Relaxed structures from a DFT study of Pt on Si's site in SiC (P63mc)

They can include metastable forms and reference structures, such as a clean host or a free molecule. Learned potentials proposed many of the starting structures, and made any amorphous part.

A periodic cell (C48PtSi47, charge -2, net moment 2 μB), relaxed in HSE06:
96
Lattice="0 0 10.0772 9.2335 5.3309 0 0 10.6619 0" pbc="T T T"
Si 1.532 2.661 0.016
Si 4.615 2.669 0.009
Si 3.08 5.328 0.009
Si 1.531 7.996 0.003
Si 4.617 8.005 0.004
Si 3.068 10.666 0.004
Si 6.15 10.656 0.004
Si 9.232 10.651 0.003
Si 7.7 13.324 0.004
C 1.684 2.749 1.838
C 7.526 8.074 1.786
C 9.216 15.812 1.79
C 3.083 5.349 1.894
C 6.146 5.326 1.884
C 1.542 7.978 1.891
C 4.587 7.999 1.892
C 3.075 10.661 1.89
C 6.14 10.675 1.892
C 9.232 10.66 1.889
C 4.636 13.323 1.894
C 7.683 13.303 1.891
Si 3.072 1.786 2.523
Si 1.544 4.432 2.524
Si 4.61 4.439 2.512
Si 3.071 7.109 2.514
Si 6.153 7.115 2.503
Pt 9.208 7.098 2.527
Si 1.518 9.777 2.508
Si 4.61 9.773 2.513
Si 7.686 9.754 2.507
Si 6.154 12.434 2.513
Si 9.228 12.434 2.512
Si 7.698 15.1 2.504
C 3.086 1.781 4.422
C 1.547 4.447 4.422
C 4.617 4.442 4.411
C 0.002 7.108 4.412
C 3.082 7.11 4.411
C 6.161 7.111 4.408
C 1.538 9.771 4.41
C 4.617 9.774 4.413
C 7.695 9.771 4.409
C 6.16 12.438 4.411
C 7.7 15.105 4.409
C 0.028 1.79 4.647
Si 0.002 5.325 5.029
Si 3.08 5.333 5.036
Si 6.165 5.335 5.024
Si 1.543 7.999 5.029
Si 4.625 7.995 5.03
Si 3.073 10.665 5.029
Si 6.162 10.661 5.029
Si 4.621 13.327 5.035
Si 7.697 13.332 5.03
Si 0.009 0.021 5.052
Si 1.541 2.665 5.071
Si 7.719 7.992 5.053
C 0.002 5.33 6.922
C 3.085 5.337 6.925
C 6.157 5.33 6.917
C 1.542 7.99 6.918
C 4.612 7.999 6.919
C 7.675 8.01 6.949
C 0.002 10.634 6.947
C 3.076 10.663 6.922
C 6.152 10.667 6.918
C 4.623 13.329 6.924
C 7.693 13.32 6.919
C 1.572 2.684 6.963
Si 1.536 0.893 7.563
Si 0.005 3.551 7.563
Si 3.096 3.565 7.577
Si 1.542 6.217 7.558
Si 4.623 6.223 7.557
Si 7.698 6.22 7.553
Si 0.001 8.868 7.56
Si 3.075 8.886 7.556
Si 6.145 8.894 7.56
Si 7.695 11.545 7.556
Si 4.615 11.553 7.558
Si 6.161 14.216 7.557
C 0 3.559 9.447
C 3.096 3.565 9.449
C 7.684 6.213 9.433
C 0 8.858 9.426
C 6.133 8.899 9.425
C 1.543 11.547 9.447
C 1.542 6.217 9.453
C 4.617 6.226 9.452
C 3.073 8.885 9.451
C 7.692 11.546 9.451
C 4.615 11.554 9.453
C 6.161 14.214 9.452
Si 6.16 5.334 10.076
Si 9.226 5.329 10.068
Si 7.689 7.991 10.067

A periodic cell (C48PtSi47, charge -3, net moment 1 μB), relaxed in HSE06:
96
Lattice="0 0 10.0772 9.2335 5.3309 0 0 10.6619 0" pbc="T T T"
Si 1.533 2.663 0.029
Si 4.616 2.674 0.006
Si 0.002 5.321 0.002
Si 3.085 5.326 0.006
Si 6.165 5.336 0
Si 9.231 5.349 0.015
Si 1.533 8.001 0.004
Si 4.627 8.004 0.008
Si 7.709 7.985 0.012
Si 3.07 10.669 0.002
Si 6.156 10.654 0.004
Si 7.706 13.332 0.009
C 1.763 2.798 1.808
C 7.517 8.069 1.801
C 9.205 15.798 1.804
C 0.002 5.334 1.884
C 6.142 5.323 1.88
C 3.089 5.369 1.891
C 1.544 7.982 1.89
C 4.592 8.001 1.892
C 3.08 10.663 1.885
C 6.146 10.672 1.891
C 4.654 13.319 1.89
C 7.683 13.303 1.893
Pt 0.028 1.792 2.456
Si 3.074 1.797 2.51
Si 1.553 4.431 2.511
Si 4.608 4.438 2.501
Si 7.702 4.454 2.506
Si 3.076 7.119 2.506
Si 6.172 7.108 2.505
Si 7.695 9.743 2.502
Si 1.511 9.787 2.503
Si 4.612 9.772 2.506
Si 6.162 12.43 2.506
Si 9.229 12.438 2.506
C 1.544 4.447 4.415
C 4.614 4.44 4.405
C 0.001 7.109 4.408
C 3.079 7.111 4.407
C 6.152 7.108 4.407
C 1.536 9.773 4.407
C 4.618 9.774 4.409
C 7.693 9.77 4.407
C 3.084 12.441 4.414
C 6.158 12.438 4.407
C 7.692 15.1 4.409
C 0.003 1.777 4.627
Si 1.521 2.655 5.041
Si 0.002 5.323 5.021
Si 3.076 5.331 5.028
Si 6.162 5.334 5.02
Si 9.229 5.357 5.04
Si 1.541 8.002 5.025
Si 4.622 7.995 5.026
Si 7.717 7.979 5.039
Si 3.072 10.667 5.022
Si 6.162 10.66 5.024
Si 4.616 13.324 5.028
Si 7.695 13.331 5.027
C 1.569 2.682 6.946
C 0.002 5.331 6.916
C 3.084 5.339 6.917
C 6.157 5.331 6.914
C 1.545 7.992 6.915
C 4.614 7.999 6.917
C 7.673 8.012 6.943
C 0.004 10.634 6.943
C 3.078 10.663 6.916
C 6.154 10.668 6.915
C 4.627 13.328 6.917
C 7.696 13.323 6.917
Si 1.538 0.895 7.561
Si 0.005 3.549 7.559
Si 3.096 3.564 7.564
Si 1.542 6.217 7.555
Si 4.622 6.223 7.555
Si 7.702 6.222 7.552
Si 0.005 8.872 7.564
Si 3.078 8.887 7.556
Si 6.148 8.894 7.562
Si 7.697 11.548 7.555
Si 4.617 11.553 7.555
Si 6.163 14.217 7.555
C 0.005 3.565 9.44
C 3.104 3.569 9.425
C 1.546 6.22 9.45
C 4.621 6.228 9.448
C 7.687 6.214 9.43
C 0.006 8.867 9.428
C 6.143 8.898 9.427
C 1.551 11.55 9.441
C 4.621 11.556 9.45
C 7.695 11.551 9.449
C 6.165 14.215 9.448
C 3.079 8.885 9.45

A periodic cell (C48PtSi47, charge -4), relaxed in HSE06:
96
Lattice="0 0 10.0772 9.2335 5.3309 0 0 10.6619 0" pbc="T T T"
Si 0 0.014 0.034
Si 1.523 2.649 0.036
Si 4.61 2.666 0.015
Si 0 5.312 0.006
Si 3.081 5.314 0.015
Si 6.165 5.33 0.006
Si 1.529 7.993 0.015
Si 4.625 7.997 0.017
Si 7.713 7.979 0.033
Si 6.154 10.645 0.016
Si 3.068 10.661 0.006
Si 7.706 13.325 0.017
C 1.75 2.779 1.803
C 7.486 8.11 1.798
C 0 10.412 1.799
C 6.143 5.317 1.881
C 3.084 5.351 1.897
C 1.554 7.963 1.898
C 4.589 7.988 1.898
C 3.086 10.647 1.884
C 6.14 10.68 1.899
C 9.231 10.665 1.883
C 4.646 13.312 1.897
C 7.678 13.298 1.898
Si 3.044 1.777 2.506
Si 1.527 4.401 2.506
Si 4.606 4.429 2.498
Si 7.718 4.465 2.505
Si 3.075 7.101 2.506
Si 6.193 7.107 2.505
Pt 9.228 7.099 2.466
Si 7.702 9.731 2.505
Si 1.512 9.789 2.506
Si 4.616 9.764 2.503
Si 6.155 12.43 2.506
Si 9.231 12.435 2.502
C 1.541 4.437 4.412
C 4.614 4.435 4.407
C 0 7.099 4.41
C 3.079 7.101 4.41
C 6.15 7.103 4.411
C 1.538 9.759 4.413
C 4.616 9.767 4.41
C 7.689 9.768 4.412
C 3.082 12.433 4.412
C 6.157 12.432 4.41
C 7.693 15.092 4.412
C 9.232 7.099 4.628
Si 0 0.022 5.032
Si 1.513 2.642 5.032
Si -0.001 5.312 5.02
Si 3.072 5.321 5.025
Si 6.165 5.329 5.018
Si 1.54 7.993 5.026
Si 4.621 7.987 5.025
Si 7.721 7.973 5.031
Si 3.068 10.659 5.02
Si 6.16 10.654 5.025
Si 4.612 13.317 5.024
Si 7.695 13.324 5.025
C 1.565 2.673 6.944
C 3.082 5.329 6.917
C 6.154 5.324 6.915
C 1.542 7.98 6.918
C 4.609 7.991 6.918
C 7.667 8.005 6.943
C 0 10.622 6.943
C 3.078 10.654 6.917
C 6.149 10.662 6.917
C 9.232 10.654 6.917
C 4.623 13.322 6.916
C 7.691 13.313 6.918
Si 0 3.539 7.56
Si 3.091 3.554 7.568
Si 1.54 6.207 7.559
Si 4.619 6.215 7.559
Si 7.701 6.215 7.558
Si 0.002 8.862 7.567
Si 3.074 8.879 7.559
Si 6.144 8.887 7.567
Si 1.534 11.545 7.56
Si 4.614 11.547 7.559
Si 7.694 11.539 7.559
Si 6.16 14.211 7.559
C 0.002 3.558 9.437
C 3.1 3.559 9.428
C 7.686 6.207 9.434
C 0.003 8.856 9.427
C 6.137 8.891 9.427
C 1.55 11.539 9.437
C 1.545 6.211 9.452
C 4.618 6.219 9.451
C 3.076 8.876 9.452
C 4.619 11.549 9.451
C 7.692 11.543 9.452
C 6.163 14.207 9.452

A periodic cell (C48PtSi47, charge +2), relaxed in DD-RSH-CAM:
96
Lattice="0 0 10.0772 9.2335 5.3309 0 0 10.6619 0" pbc="T T T"
C 7.595 8.055 1.845
C 0.002 10.551 1.845
C 1.617 2.71 1.85
C 4.618 2.669 1.882
C 0.001 5.337 1.887
C 3.083 5.33 1.882
C 6.152 5.328 1.889
C 1.537 7.99 1.881
C 4.604 8.002 1.881
C 3.084 10.659 1.885
C 6.147 10.665 1.88
C 7.694 13.314 1.882
Si 4.611 4.439 2.529
Si 1.54 4.498 2.543
Si 3.077 7.108 2.527
Si 6.101 7.084 2.54
Pt 9.223 7.104 2.496
Si 1.591 9.742 2.541
Si 4.621 9.769 2.525
Si 7.692 9.833 2.541
Si 3.127 12.41 2.542
Si 6.156 12.438 2.527
Si 9.232 12.445 2.526
Si 7.648 15.069 2.541
C 1.541 4.45 4.42
C 4.616 4.441 4.417
C 0 7.109 4.415
C 3.077 7.108 4.413
C 6.147 7.106 4.419
C 1.546 9.768 4.418
C 4.618 9.772 4.414
C 7.693 9.781 4.418
C 3.086 12.436 4.419
C 6.156 12.438 4.413
C 7.689 15.098 4.419
C -0.001 1.776 4.511
Si 0.001 5.34 5.05
Si 3.086 5.338 5.045
Si 6.149 5.327 5.05
Si 1.541 7.987 5.045
Si 4.607 8 5.045
Si 3.087 10.657 5.049
Si 6.149 10.668 5.044
Si 4.628 13.33 5.045
Si 7.693 13.317 5.045
Si 1.586 2.692 5.055
Si 7.647 8.024 5.057
Si 0.001 10.607 5.056
C 0.001 0.001 6.933
C 1.538 2.665 6.932
C 0.001 5.332 6.929
C 3.079 5.332 6.928
C 6.154 5.33 6.929
C 1.54 7.995 6.928
C 4.614 7.996 6.928
C 7.695 7.996 6.933
C 3.08 10.662 6.928
C 6.155 10.663 6.927
C 4.62 13.327 6.928
C 7.694 13.325 6.928
Si 0.001 3.563 7.549
Si 7.687 6.214 7.549
Si 0.001 8.873 7.55
Si 6.145 8.891 7.549
Si 1.548 11.546 7.549
Si 3.09 3.559 7.551
Si 1.542 6.22 7.558
Si 4.617 6.221 7.558
Si 3.078 8.885 7.557
Si 7.695 11.55 7.557
Si 4.619 11.551 7.557
Si 6.159 14.214 7.558
C 0 3.559 9.447
C 7.691 6.217 9.449
C 0 8.872 9.449
C 6.144 8.891 9.448
C 1.545 11.548 9.446
C 3.088 3.56 9.451
C 1.54 6.219 9.452
C 4.617 6.22 9.453
C 3.077 8.886 9.451
C 7.696 11.548 9.452
C 4.617 11.551 9.452
C 6.158 14.216 9.454
Si 1.542 2.667 10.008
Si 7.688 8.001 10.007
Si 0.001 10.655 10.006
Si 0.001 5.34 10.07
Si 3.077 5.336 10.07
Si 6.147 5.326 10.071
Si 1.544 7.993 10.068
Si 4.609 7.994 10.069
Si 3.086 10.658 10.069
Si 6.155 10.669 10.067
Si 4.621 13.324 10.069
Si 7.689 13.322 10.07

A periodic cell (C48PtSi47, charge +1, net moment 1 μB), relaxed in DD-RSH-CAM:
96
Lattice="0 0 10.0772 9.2335 5.3309 0 0 10.6619 0" pbc="T T T"
C 1.66 2.749 1.781
C 7.606 8.049 1.841
C 0.003 5.343 1.88
C 3.087 5.341 1.877
C 6.15 5.323 1.888
C 1.542 7.992 1.883
C 4.613 7.996 1.885
C 3.087 10.657 1.883
C 6.154 10.662 1.881
C 4.625 13.325 1.876
C 7.691 13.316 1.886
C 9.223 15.881 1.864
Pt 0.034 1.795 2.504
Si 4.61 4.437 2.518
Si 1.546 4.478 2.511
Si 3.083 7.108 2.519
Si 6.131 7.087 2.534
Si 1.574 9.752 2.539
Si 4.623 9.765 2.519
Si 7.701 9.811 2.532
Si 3.107 12.428 2.512
Si 6.158 12.435 2.519
Si 9.232 12.446 2.519
Si 7.662 15.079 2.541
C 1.532 4.435 4.401
C 4.61 4.434 4.409
C 3.071 7.101 4.408
C 6.137 7.099 4.417
C 1.537 9.762 4.421
C 4.613 9.766 4.41
C 7.689 9.768 4.416
C 3.072 12.431 4.402
C 6.149 12.429 4.407
C 9.229 12.434 4.411
C 7.681 15.083 4.423
C 9.189 7.065 4.538
Si 1.549 2.666 5.034
Si 3.075 5.326 5.031
Si 6.146 5.32 5.042
Si 1.536 7.983 5.041
Si 4.602 7.992 5.04
Si 3.078 10.655 5.038
Si 6.147 10.658 5.039
Si 9.231 10.659 5.035
Si 4.616 13.321 5.032
Si 7.687 13.309 5.043
Si 7.651 7.998 5.056
Si 9.219 15.94 5.065
C 1.536 2.659 6.918
C 3.076 5.33 6.914
C 6.152 5.325 6.925
C 1.539 7.99 6.926
C 4.612 7.991 6.925
C 7.683 7.994 6.935
C 3.079 10.656 6.921
C 6.152 10.657 6.925
C 9.232 10.66 6.919
C 4.618 13.32 6.915
C 7.692 13.319 6.928
C 9.232 15.973 6.944
Si 3.088 3.556 7.534
Si 9.23 8.887 7.539
Si 1.543 11.54 7.545
Si 1.539 6.215 7.553
Si 4.615 6.215 7.554
Si 7.69 6.21 7.55
Si 0 8.866 7.561
Si 3.077 8.88 7.557
Si 6.145 8.885 7.556
Si 4.616 11.548 7.553
Si 7.693 11.545 7.554
Si 6.155 14.209 7.554
C 0.006 3.563 9.43
C 3.097 3.563 9.416
C 1.542 6.22 9.449
C 4.621 6.22 9.449
C 7.694 6.214 9.447
C 6.151 8.887 9.449
C 1.549 11.548 9.439
C 4.62 11.549 9.45
C 7.695 11.55 9.45
C 6.16 14.213 9.45
C 0.002 8.875 9.455
C 3.082 8.882 9.452
Si 1.555 2.676 10.004
Si 7.704 7.998 10.023
Si 0.005 10.664 10.036
Si 0.001 5.334 10.065
Si 3.081 5.331 10.062
Si 6.154 5.326 10.073
Si 1.544 7.995 10.071
Si 4.618 7.992 10.073
Si 3.083 10.658 10.069
Si 6.158 10.662 10.069
Si 4.618 13.327 10.062
Si 7.692 13.325 10.074

A periodic cell (C48PtSi47, net moment 2 μB), relaxed in DD-RSH-CAM:
96
Lattice="0 0 10.0772 9.2335 5.3309 0 0 10.6619 0" pbc="T T T"
Si 4.617 2.667 -0.001
Si 3.081 5.335 0.001
Si 3.074 10.664 0.001
Si 7.693 13.326 0.002
C 1.671 2.769 1.833
C 7.575 8.038 1.796
C 9.184 15.859 1.837
C 0.003 5.34 1.887
C 6.14 5.321 1.887
C 3.084 5.357 1.89
C 1.535 7.999 1.888
C 4.602 8.002 1.886
C 3.074 10.666 1.891
C 6.149 10.658 1.886
C 4.628 13.323 1.888
C 7.681 13.307 1.891
Si 4.604 4.439 2.519
Si 1.552 4.473 2.528
Si 3.076 7.119 2.519
Si 6.133 7.093 2.517
Pt 9.231 7.111 2.499
Si 1.542 9.769 2.532
Si 4.613 9.771 2.519
Si 7.699 9.785 2.517
Si 3.093 12.445 2.53
Si 6.154 12.429 2.52
Si 9.226 12.444 2.52
Si 7.66 15.079 2.531
C 1.543 4.446 4.42
C 4.614 4.439 4.414
C 0 7.107 4.414
C 3.08 7.108 4.411
C 6.157 7.105 4.409
C 1.539 9.768 4.42
C 4.617 9.771 4.413
C 7.698 9.766 4.409
C 3.084 12.439 4.42
C 6.156 12.433 4.411
C 7.69 15.095 4.421
C 0.022 1.76 4.581
Si 0.003 5.33 5.037
Si 3.081 5.334 5.041
Si 6.154 5.328 5.036
Si 1.542 7.991 5.039
Si 4.617 7.995 5.035
Si 3.08 10.661 5.039
Si 6.158 10.658 5.035
Si 4.622 13.325 5.039
Si 7.693 13.32 5.04
Si 1.559 2.672 5.063
Si 7.692 7.992 5.051
Si 0 10.64 5.064
C 1.556 2.673 6.948
C 0.001 5.333 6.924
C 3.082 5.335 6.926
C 6.154 5.329 6.922
C 1.542 7.992 6.926
C 4.617 7.996 6.921
C 7.689 8 6.936
C 0.002 10.641 6.948
C 3.078 10.66 6.926
C 6.155 10.664 6.921
C 4.621 13.326 6.925
C 7.693 13.323 6.927
Si 7.694 6.214 7.549
Si 0.006 3.558 7.553
Si 3.093 3.562 7.562
Si 1.542 6.218 7.558
Si 4.62 6.221 7.557
Si 0.002 8.868 7.563
Si 3.079 8.884 7.557
Si 6.149 8.891 7.55
Si 1.542 11.55 7.561
Si 7.695 11.549 7.558
Si 4.617 11.551 7.558
Si 6.158 14.214 7.558
C 0.003 3.563 9.442
C 3.095 3.566 9.443
C 7.684 6.215 9.437
C 0 8.871 9.447
C 6.142 8.895 9.431
C 1.54 0.891 9.456
C 1.542 6.221 9.455
C 4.618 6.224 9.452
C 3.078 8.886 9.453
C 4.617 11.552 9.454
C 7.693 11.55 9.453
C 6.158 14.215 9.453
Si 9.222 5.329 10.046
Si 7.688 7.998 10.023
Si 1.545 2.678 10.056
Si 0 5.332 10.075
Si 6.152 5.329 10.074
Si 1.538 7.998 10.076
Si 4.617 8 10.074
Si 6.154 10.661 10.072

A periodic cell (C48PtSi47, charge -1, net moment 3 μB), relaxed in DD-RSH-CAM:
96
Lattice="0 0 10.0772 9.2335 5.3309 0 0 10.6619 0" pbc="T T T"
Si 4.617 2.669 0.004
Si 0.001 5.327 0.002
Si 3.082 5.33 0.004
Si 6.159 5.332 0.003
Si 1.536 7.994 0.004
Si 4.615 8.001 0.005
Si 3.074 10.664 0.002
Si 6.151 10.661 0.004
Si 7.697 13.323 0.005
C 1.69 2.752 1.822
C 7.537 8.086 1.819
C -0.001 10.482 1.82
C 3.087 5.347 1.891
C 6.152 5.329 1.89
C 1.547 7.974 1.891
C 4.593 7.999 1.892
C 3.081 10.659 1.889
C 6.141 10.68 1.891
C 9.232 10.665 1.888
C 4.636 13.328 1.891
C 7.685 13.306 1.892
Si 1.546 4.447 2.516
Si 4.613 4.441 2.515
Si 3.076 7.107 2.516
Si 6.143 7.113 2.516
Pt 9.229 7.107 2.503
Si 1.54 9.76 2.515
Si 4.614 9.772 2.516
Si 7.683 9.78 2.515
Si 3.086 12.443 2.515
Si 6.154 12.438 2.516
Si 9.231 12.438 2.515
Si 7.693 15.092 2.516
C 3.08 1.778 4.414
C 1.542 4.444 4.414
C 4.615 4.441 4.413
C 0 7.109 4.413
C 3.078 7.108 4.412
C 6.152 7.109 4.414
C 1.538 9.77 4.414
C 4.617 9.772 4.414
C 7.691 9.774 4.414
C 6.156 12.438 4.412
C 7.693 15.099 4.414
C 9.232 7.107 4.592
Si 0 5.328 5.031
Si 3.078 5.332 5.035
Si 6.157 5.331 5.032
Si 1.541 7.996 5.034
Si 4.616 7.995 5.035
Si 3.076 10.663 5.031
Si 6.157 10.662 5.035
Si 4.618 13.326 5.035
Si 7.694 13.326 5.036
Si 1.542 2.667 5.053
Si 7.691 7.998 5.055
Si -0.001 10.658 5.054
C 1.556 2.675 6.944
C 0.002 5.33 6.922
C 3.081 5.335 6.923
C 6.156 5.329 6.923
C 1.541 7.993 6.922
C 4.612 7.997 6.923
C 7.679 8.006 6.946
C 0 10.642 6.946
C 3.076 10.663 6.922
C 6.153 10.664 6.923
C 4.621 13.326 6.922
C 7.693 13.321 6.924
Si 1.539 0.889 7.559
Si 0.002 3.554 7.559
Si 3.092 3.562 7.56
Si 1.542 6.218 7.558
Si 4.62 6.222 7.558
Si 7.695 6.219 7.559
Si 0 8.87 7.56
Si 3.076 8.886 7.558
Si 6.144 8.892 7.561
Si 7.695 11.546 7.558
Si 4.616 11.551 7.558
Si 6.159 14.214 7.558
C 0.002 3.559 9.448
C 3.098 3.566 9.437
C 7.691 6.217 9.448
C 0 8.863 9.437
C 6.138 8.896 9.437
C 1.544 11.548 9.448
C 1.543 6.218 9.453
C 4.619 6.224 9.454
C 3.075 8.885 9.452
C 7.693 11.547 9.453
C 4.617 11.554 9.453
C 6.161 14.215 9.454
Si 1.549 2.671 10.063
Si 7.686 8.002 10.063
Si 0 10.65 10.063

A periodic cell (C48PtSi47, charge -2, net moment 2 μB), relaxed in DD-RSH-CAM:
96
Lattice="0 0 10.0772 9.2335 5.3309 0 0 10.6619 0" pbc="T T T"
Si 1.533 2.662 0.014
Si 4.615 2.67 0.008
Si -0.001 5.321 0.003
Si 3.081 5.328 0.008
Si 1.531 7.995 0.003
Si 4.617 8.005 0.004
Si 3.068 10.667 0.004
Si 6.15 10.656 0.004
Si 7.701 13.324 0.004
C 1.685 2.75 1.834
C 7.525 8.076 1.785
C 9.218 15.809 1.789
C 3.084 5.349 1.894
C 6.147 5.327 1.885
C 1.542 7.976 1.892
C 4.587 8 1.892
C 3.075 10.662 1.89
C 6.139 10.675 1.892
C 9.232 10.658 1.889
C 4.636 13.324 1.894
C 7.683 13.302 1.892
Si 3.073 1.788 2.522
Si 1.545 4.432 2.522
Si 4.611 4.44 2.512
Si 3.071 7.109 2.513
Si 6.152 7.116 2.503
Pt 9.208 7.098 2.527
Si 1.518 9.775 2.507
Si 4.609 9.773 2.513
Si 7.684 9.755 2.507
Si 6.154 12.434 2.513
Si 9.228 12.433 2.512
Si 7.699 15.099 2.504
C 3.085 1.781 4.421
C 1.546 4.445 4.421
C 4.617 4.442 4.411
C 0.002 7.107 4.412
C 3.082 7.11 4.411
C 6.162 7.111 4.408
C 1.537 9.772 4.41
C 4.617 9.775 4.413
C 7.695 9.77 4.409
C 6.159 12.438 4.411
C 7.7 15.105 4.409
C 0.026 1.789 4.653
Si 0.002 5.324 5.029
Si 3.08 5.333 5.035
Si 6.164 5.335 5.024
Si 1.543 7.999 5.029
Si 4.625 7.995 5.03
Si 3.073 10.666 5.029
Si 6.162 10.661 5.029
Si 4.62 13.326 5.034
Si 7.697 13.332 5.029
Si 0.008 0.02 5.055
Si 1.54 2.665 5.071
Si 7.718 7.992 5.055
C 0.002 5.33 6.921
C 3.085 5.337 6.924
C 6.157 5.33 6.917
C 1.542 7.99 6.918
C 4.612 7.999 6.919
C 0.002 10.633 6.949
C 3.076 10.663 6.922
C 6.151 10.667 6.918
C 4.623 13.329 6.924
C 7.693 13.32 6.919
C 1.573 2.684 6.964
C 7.674 8.01 6.951
Si 1.536 0.893 7.563
Si 0.005 3.551 7.563
Si 3.097 3.565 7.576
Si 1.543 6.216 7.558
Si 4.623 6.223 7.557
Si 7.698 6.22 7.555
Si 0.001 8.866 7.561
Si 3.075 8.886 7.556
Si 6.143 8.894 7.561
Si 7.695 11.545 7.556
Si 4.615 11.553 7.558
Si 6.161 14.216 7.557
C 0 3.559 9.448
C 3.098 3.566 9.448
C 7.686 6.214 9.435
C 0.001 8.858 9.427
C 6.133 8.9 9.426
C 1.543 11.547 9.448
C 1.542 6.216 9.453
C 4.618 6.227 9.452
C 3.073 8.885 9.451
C 7.692 11.546 9.451
C 4.615 11.555 9.453
C 6.162 14.214 9.452
Si 6.161 5.334 10.076
Si 9.227 5.329 10.068
Si 7.689 7.992 10.067

A periodic cell (C48PtSi47, charge -3, net moment 1 μB), relaxed in DD-RSH-CAM:
96
Lattice="0 0 10.0772 9.2335 5.3309 0 0 10.6619 0" pbc="T T T"
Si 1.535 2.664 0.029
Si 4.617 2.675 0.006
Si 0.002 5.321 0.001
Si 3.086 5.326 0.006
Si 6.165 5.336 0
Si 9.231 5.347 0.014
Si 1.533 8 0.004
Si 4.627 8.005 0.008
Si 7.707 7.986 0.011
Si 3.07 10.669 0.002
Si 6.155 10.655 0.004
Si 7.707 13.331 0.009
C 1.766 2.799 1.807
C 7.515 8.07 1.8
C 9.205 15.796 1.803
C 0.003 5.332 1.885
C 6.143 5.323 1.881
C 3.089 5.37 1.891
C 1.544 7.982 1.89
C 4.591 8.001 1.892
C 3.078 10.664 1.885
C 6.145 10.672 1.891
C 4.655 13.319 1.89
C 7.684 13.303 1.893
Pt 0.026 1.791 2.455
Si 3.076 1.798 2.509
Si 1.554 4.431 2.51
Si 4.608 4.438 2.5
Si 7.702 4.453 2.506
Si 3.076 7.119 2.505
Si 6.171 7.109 2.504
Si 7.693 9.743 2.502
Si 1.511 9.785 2.503
Si 4.611 9.772 2.506
Si 6.163 12.43 2.505
Si 9.229 12.437 2.505
C 1.543 4.446 4.414
C 4.614 4.44 4.404
C 0.001 7.108 4.408
C 3.08 7.111 4.406
C 6.153 7.108 4.407
C 1.535 9.774 4.407
C 4.617 9.774 4.408
C 7.694 9.769 4.407
C 3.083 12.441 4.413
C 6.159 12.438 4.406
C 7.692 15.1 4.409
C 0.002 1.777 4.63
Si 1.52 2.654 5.043
Si 0.002 5.323 5.021
Si 3.075 5.331 5.027
Si 6.162 5.334 5.02
Si 9.229 5.357 5.042
Si 1.542 8.002 5.024
Si 4.622 7.995 5.025
Si 7.716 7.979 5.041
Si 3.072 10.667 5.022
Si 6.162 10.66 5.024
Si 4.615 13.324 5.027
Si 7.695 13.331 5.026
C 1.569 2.683 6.947
C 0.002 5.33 6.916
C 3.084 5.339 6.916
C 6.157 5.331 6.914
C 1.545 7.991 6.915
C 4.614 7.999 6.916
C 7.672 8.013 6.944
C 0.004 10.633 6.944
C 3.078 10.663 6.917
C 6.154 10.668 6.915
C 4.627 13.328 6.916
C 7.696 13.322 6.917
Si 1.538 0.895 7.562
Si 0.005 3.549 7.561
Si 3.097 3.564 7.565
Si 1.542 6.217 7.554
Si 4.622 6.223 7.555
Si 7.702 6.222 7.553
Si 0.005 8.871 7.564
Si 3.078 8.887 7.556
Si 6.147 8.895 7.563
Si 7.697 11.548 7.555
Si 4.617 11.553 7.555
Si 6.163 14.217 7.555
C 0.005 3.564 9.441
C 3.106 3.57 9.426
C 1.546 6.219 9.45
C 4.622 6.228 9.448
C 7.688 6.215 9.432
C 0.006 8.866 9.428
C 6.143 8.899 9.428
C 1.55 11.551 9.443
C 4.621 11.557 9.45
C 7.695 11.551 9.45
C 6.167 14.215 9.448
C 3.079 8.885 9.45

A periodic cell (C48PtSi47, charge -4), relaxed in DD-RSH-CAM:
96
Lattice="0 0 10.0772 9.2335 5.3309 0 0 10.6619 0" pbc="T T T"
Si 0 0.012 0.034
Si 1.525 2.65 0.035
Si 4.611 2.667 0.014
Si 0 5.312 0.006
Si 3.082 5.314 0.015
Si 6.165 5.33 0.005
Si 1.53 7.992 0.015
Si 4.625 7.998 0.017
Si 7.711 7.98 0.032
Si 6.153 10.646 0.016
Si 3.068 10.661 0.006
Si 7.706 13.324 0.016
C 1.752 2.781 1.802
C 7.484 8.111 1.798
C 0 10.41 1.799
C 6.145 5.319 1.882
C 3.085 5.351 1.897
C 1.554 7.962 1.898
C 4.588 7.989 1.899
C 3.083 10.649 1.884
C 6.139 10.68 1.899
C 9.231 10.663 1.883
C 4.646 13.313 1.897
C 7.679 13.298 1.898
Si 3.046 1.778 2.505
Si 1.529 4.402 2.505
Si 4.607 4.429 2.497
Si 7.719 4.463 2.505
Si 3.076 7.101 2.505
Si 6.192 7.109 2.504
Pt 9.228 7.099 2.465
Si 7.699 9.732 2.504
Si 1.512 9.786 2.505
Si 4.615 9.765 2.503
Si 6.155 12.43 2.504
Si 9.231 12.433 2.501
C 1.54 4.436 4.412
C 4.614 4.434 4.406
C 0 7.099 4.409
C 3.079 7.101 4.409
C 6.151 7.103 4.41
C 1.538 9.76 4.412
C 4.616 9.767 4.41
C 7.689 9.768 4.412
C 3.08 12.433 4.412
C 6.157 12.432 4.409
C 7.694 15.092 4.411
C 9.232 7.099 4.63
Si 0 0.022 5.034
Si 1.512 2.642 5.034
Si -0.001 5.312 5.02
Si 3.072 5.321 5.024
Si 6.165 5.329 5.018
Si 1.54 7.993 5.025
Si 4.621 7.987 5.025
Si 7.72 7.974 5.033
Si 3.068 10.659 5.02
Si 6.16 10.654 5.024
Si 4.612 13.317 5.024
Si 7.695 13.324 5.025
C 1.566 2.673 6.945
C 3.082 5.328 6.916
C 6.154 5.324 6.915
C 1.542 7.979 6.917
C 4.609 7.991 6.918
C 7.666 8.006 6.944
C 0 10.622 6.944
C 3.078 10.654 6.917
C 6.149 10.662 6.916
C 9.232 10.653 6.917
C 4.623 13.322 6.915
C 7.691 13.313 6.918
Si 0 3.54 7.561
Si 3.092 3.555 7.569
Si 1.54 6.206 7.559
Si 4.619 6.215 7.559
Si 7.701 6.215 7.559
Si 0.002 8.861 7.568
Si 3.074 8.879 7.559
Si 6.143 8.888 7.568
Si 1.534 11.545 7.562
Si 4.613 11.548 7.558
Si 7.694 11.539 7.559
Si 6.159 14.211 7.559
C 0.002 3.557 9.438
C 3.101 3.56 9.428
C 7.687 6.208 9.435
C 0.003 8.856 9.428
C 6.137 8.892 9.428
C 1.55 11.539 9.439
C 1.546 6.21 9.452
C 4.619 6.22 9.452
C 3.075 8.876 9.452
C 4.619 11.55 9.452
C 7.692 11.543 9.452
C 6.164 14.208 9.452
